Relaxed surfaces of Cs2Mg2Mo3O12 (P213)

Miller indices refer to the conventional cell with roughly a = 10.8 Å. A slab's termination, or an adsorbate's site, needn't be the most stable one. Unless it was free, the lattice is the bulk crystal's, which may come from another functional.

A (100) slab (8 Cs, 8 Mg, 12 Mo and 48 O atoms), relaxed in r2SCAN with the first 28 atoms held:
76
Lattice="10.8773 0 0 0 10.8773 0 0 0 28.0911" pbc="T T F"
O 5.289 5.022 11.867
O 2.539 5.731 11.906
Mg 6.935 3.942 12.549
O 10.864 4.66 12.461
Mo 10.323 2.999 12.668
Mg 0.947 6.386 13.098
O 8.631 2.91 13.176
O 7.023 0.013 13.267
Cs 10.098 10.098 13.266
Mo 2.999 9.5 13.492
O 7.617 5.588 13.629
O 2.14 7.977 13.753
O 0.417 2.179 13.896
O 4.66 9.293 14.032
O 10.099 7.023 14.059
O 5.856 3.26 14.195
O 7.578 8.339 14.338
O 2.179 10.728 14.462
Mo 8.437 6.816 14.599
O 1.584 5.425 14.824
Cs 4.659 6.218 14.825
O 3.193 2.528 14.915
Mg 6.386 9.93 14.993
Mo 4.885 2.44 15.423
Mg 1.496 1.496 15.542
O 5.425 0.778 15.63
O 10.728 0.417 16.224
O 7.977 10.585 16.185
O 8.339 5.145 8.178
Cs 0.634 4.783 8.315
O 6.472 3.011 8.573
O 9.342 2.495 8.706
O 10.711 7.617 8.715
Mo 7.981 3.67 9.045
O 2.387 8.755 9.304
O 3.624 4.871 9.497
Mg 9.817 1.02 9.833
Mo 0.689 8.616 9.838
O 10.813 10.238 9.856
Cs 7.869 7.182 10.302
Mg 3.971 9.217 10.348
O 4.625 7.432 10.564
O 8.236 0.376 10.747
O 7.955 4.168 10.783
O 5.509 10.352 10.77
Mo 4.004 5.779 10.919
O 10.716 2.085 11.191
O 0.49 7.839 11.424
Mo 6.696 0.509 11.612
O 6.106 2.149 11.661
Cs 3.072 2.351 11.767
O 2.897 10.013 11.793
Cs 8.511 3.087 16.324
O 8.336 6.303 16.298
O 0.667 3.289 16.43
Mo 1.257 4.93 16.479
O 5.929 8.477 16.667
O 5.277 3.353 16.9
Mo 9.443 10.537 17.172
O 2.517 1.27 17.308
O 2.797 5.062 17.344
O 0.07 5.964 17.321
O 10.064 8.884 17.527
Mg 9.409 7.098 17.743
Cs 2.431 9.134 17.789
O 5.374 6.078 18.235
Mg 4.378 4.418 18.258
Mo 6.127 7.7 18.253
O 9.062 0.568 18.594
O 7.825 7.561 18.787
Mo 2.542 1.769 19.046
O 3.904 2.944 19.386
O 5.272 8.699 19.376
O 1.034 2.427 19.518
Cs 6.073 0.656 19.776
O 2.9 0.294 19.913

A (100) slab (8 Cs, 8 Mg, 12 Mo and 48 O atoms), relaxed in r2SCAN with the first 32 atoms held:
76
Lattice="10.8773 0 0 0 10.8773 0 0 0 28.4165" pbc="T T F"
O 3.26 0.149 11.906
Mo 7.878 4.062 12.043
Cs 0.78 4.659 12.269
O 3.854 5.452 12.267
Mg 9.93 0.947 12.436
O 2.246 8.349 12.359
Mo 0.554 8.437 12.866
Mg 3.942 9.381 12.985
O 0.013 10.099 13.073
O 8.339 0.292 13.629
O 7.967 4.569 13.735
Cs 7.692 7.692 13.743
O 5.588 10.46 13.668
Mo 4.062 5.993 13.929
O 10.585 2.14 14.027
O 4.569 7.685 14.017
O 6.308 2.246 14.399
O 0.292 7.578 14.389
Mo 6.816 0.554 14.488
Cs 3.185 2.254 14.674
O 5.289 5.022 14.749
O 2.91 10.007 14.681
O 2.539 5.731 14.788
O 10.864 4.66 15.343
Mg 6.935 3.942 15.431
Mo 10.323 2.999 15.55
Mg 0.947 6.386 15.981
O 7.023 0.013 16.149
O 8.631 2.91 16.058
Cs 10.098 10.098 16.148
Mo 2.999 9.5 16.374
O 7.617 5.588 16.511
Cs 2.031 9.119 7.83
O 10.69 0.104 8.218
O 7.915 10.447 8.327
O 5.049 8.659 8.584
O 9.898 8.368 9.025
Mo 9.446 10.146 9.082
O 2.533 0.699 9.25
O 4.809 6.045 9.705
Mo 5.479 7.696 9.945
O 7.247 7.63 10.209
Mg 9.105 7.142 10.287
Cs 6.25 0.596 10.424
Mo 2.456 1.323 10.85
Mg 4.527 4.448 10.771
O 9.287 10.737 10.776
O 3.338 2.912 10.876
O 8.722 5.308 11.086
O 0.804 1.612 11.425
O 6.239 3.801 11.417
O 4.88 8.536 11.375
O 10.376 7.562 11.726
O 8.764 2.572 11.857
O 2.114 8.011 16.56
O 0.501 2.124 16.691
O 5.997 3.097 17.041
O 10.073 7.051 16.992
O 4.639 9.24 17
O 2.155 10.747 17.331
O 7.54 8.351 17.54
O 1.59 5.299 17.641
Mo 8.421 6.762 17.567
Mg 6.35 9.886 17.646
Cs 4.627 6.035 17.993
Mg 1.772 1.703 18.13
O 3.63 2.191 18.208
Mo 5.398 2.258 18.471
O 6.068 0.606 18.712
O 8.344 6.137 19.167
Mo 1.431 4.707 19.335
O 0.979 2.929 19.392
O 5.828 3.22 19.832
O 2.962 5.008 20.089
O 0.187 5.543 20.199
Cs 8.846 3.681 20.587

A (110) slab (16 Cs, 16 Mg, 24 Mo and 96 O atoms), relaxed in r2SCAN with the first 98 atoms held:
152
Lattice="10.8773 0 0 0 15.3828 0 0 0 34.5" pbc="T T F"
O 7.617 11.937 12.384
Mg 3.942 1.73 12.573
Cs 6.218 4.948 12.573
Cs 8.624 8.35 12.573
Mg 0.947 12.876 12.573
O 0.87 8.161 12.773
O 3.26 3.656 12.974
O 0.013 2.175 13.143
O 5.146 7.973 13.111
O 1.584 10.977 13.114
Mo 2.44 5.211 13.155
O 0.778 4.975 13.684
Cs 4.659 11.537 13.676
O 10.099 12.648 13.703
O 5.588 2.01 13.819
Mg 9.93 3.846 13.913
Mo 1.377 9.42 13.907
Mo 8.437 12.119 13.939
O 2.91 0.973 14.216
O 2.14 13.539 14.162
O 8.339 2.539 14.293
O 3.299 6.103 14.417
O 8.738 5.434 14.575
O 2.9 8.998 14.699
O 8.349 10.564 14.777
O 7.578 13.381 14.831
Mo 6.816 2.117 15.086
Mg 4.492 7.691 15.08
Mo 2.999 14.801 15.054
O 0.149 9.527 15.173
Cs 10.098 0 15.316
O 6.217 6.562 15.308
O 4.66 14.272 15.289
Mo 7.878 6.326 15.837
O 5.452 9.362 15.849
O 7.023 0.56 15.878
O 10.585 3.564 15.881
O 8.699 7.881 16.019
O 6.308 3.376 16.219
Cs 3.185 3.187 16.419
Cs 0.78 6.589 16.419
Mg 9.381 9.807 16.419
Mg 6.386 14.043 16.419
O 2.179 14.982 16.608
O 5.731 12.075 16.701
O 10.007 11.737 16.889
O 3.854 7.151 16.979
Cs 2.254 11.537 17.077
Mo 5.993 10.39 17.171
O 7.967 5.488 17.392
Mo 10.323 3.094 17.566
O 7.685 10.094 17.592
O 7.977 13.663 17.725
O 0.417 1.646 17.854
O 8.631 2.673 17.862
Mg 6.935 3.846 18.149
O 10.46 9.126 18.065
Mo 9.5 12.871 18.148
O 5.425 14.813 18.09
O 10.728 14.137 18.254
O 5.289 5.092 18.429
Mg 1.496 0 18.535
Mo 4.062 6.358 18.536
O 10.864 4.416 18.594
O 5.022 10.102 18.619
O 3.193 1.173 18.822
O 5.856 2.2 18.83
O 2.539 5.565 18.958
Mo 4.885 0.751 19.118
O 2.246 9.134 19.092
O 2.528 13.74 19.292
Mo 0.554 8.838 19.513
Cs 7.692 7.691 19.606
O 9.293 12.078 19.705
O 4.569 7.492 19.795
O 0.292 7.154 19.983
O 7.617 4.246 20.076
Cs 8.624 0.658 20.265
Mg 0.947 5.185 20.265
Mg 3.942 9.421 20.265
Cs 6.218 12.64 20.265
O 0.87 0.47 20.464
O 3.26 11.348 20.665
O 5.146 0.282 20.802
O 1.584 3.286 20.806
O 0.013 9.866 20.835
Mo 2.44 12.903 20.847
Cs 4.659 3.846 21.367
O 10.099 4.957 21.394
O 0.778 12.667 21.376
O 5.588 9.702 21.511
Mo 1.377 1.729 21.598
Mo 8.437 4.428 21.63
Mg 9.93 11.537 21.604
O 2.14 5.847 21.853
O 2.91 8.665 21.907
O 8.339 10.231 21.984
O 3.299 13.794 22.109
O 10.863 11.374 8.222
Cs 0.963 14.13 8.747
O 9.567 4.201 9.121
O 3.819 14.655 9.072
Cs 1.681 3.908 9.272
Mo 10.352 10.889 9.797
O 8.555 10.88 9.862
O 0.15 9.307 10.236
O 10.561 1.369 10.409
O 0.061 6.305 10.443
O 5.233 7.053 10.445
Mo 9.465 5.261 10.495
O 8.028 6.245 10.483
O 5.707 13.026 10.527
Mg 6.855 11.404 10.646
Mo 4.309 14.159 10.652
Mg 1.326 7.752 10.927
O 0.066 12.175 10.883
O 5.777 9.854 11.033
O 3.066 8.764 11.108
O 2.331 1.569 11.361
Mo 4.778 8.393 11.407
O 2.928 13.379 11.415
O 4.85 0.22 11.596
O 2.519 6.045 11.605
Cs 7.866 0.182 11.734
Mo 0.65 1.165 11.84
O 9.354 4.293 11.998
O 0.435 14.845 12.308
O 2.924 1.283 22.327
O 8.322 2.889 22.466
O 7.667 5.785 22.467
O 8.686 12.772 22.538
Mg 4.617 0.099 22.695
Mo 2.909 7.131 22.794
Mo 6.824 9.755 22.785
O 0.13 1.876 22.865
Cs 10.124 7.629 23.106
O 6.064 14.098 23.11
O 4.57 6.605 23.161
O 8.623 0.052 23.314
Mo 7.786 13.89 23.611
O 5.536 1.666 23.656
O 7.026 8.19 23.66
Mg 9.263 1.769 23.796
Mg 6.331 6.297 23.795
O 6.345 10.978 23.904
Cs 3.468 11.176 23.965
O 1.993 7.434 24.236
O 6.164 4.465 24.449
Mo 6.296 2.718 24.912
O 8.027 2.324 25.18
O 7.935 13.451 25.249
O 5.471 2.485 26.374
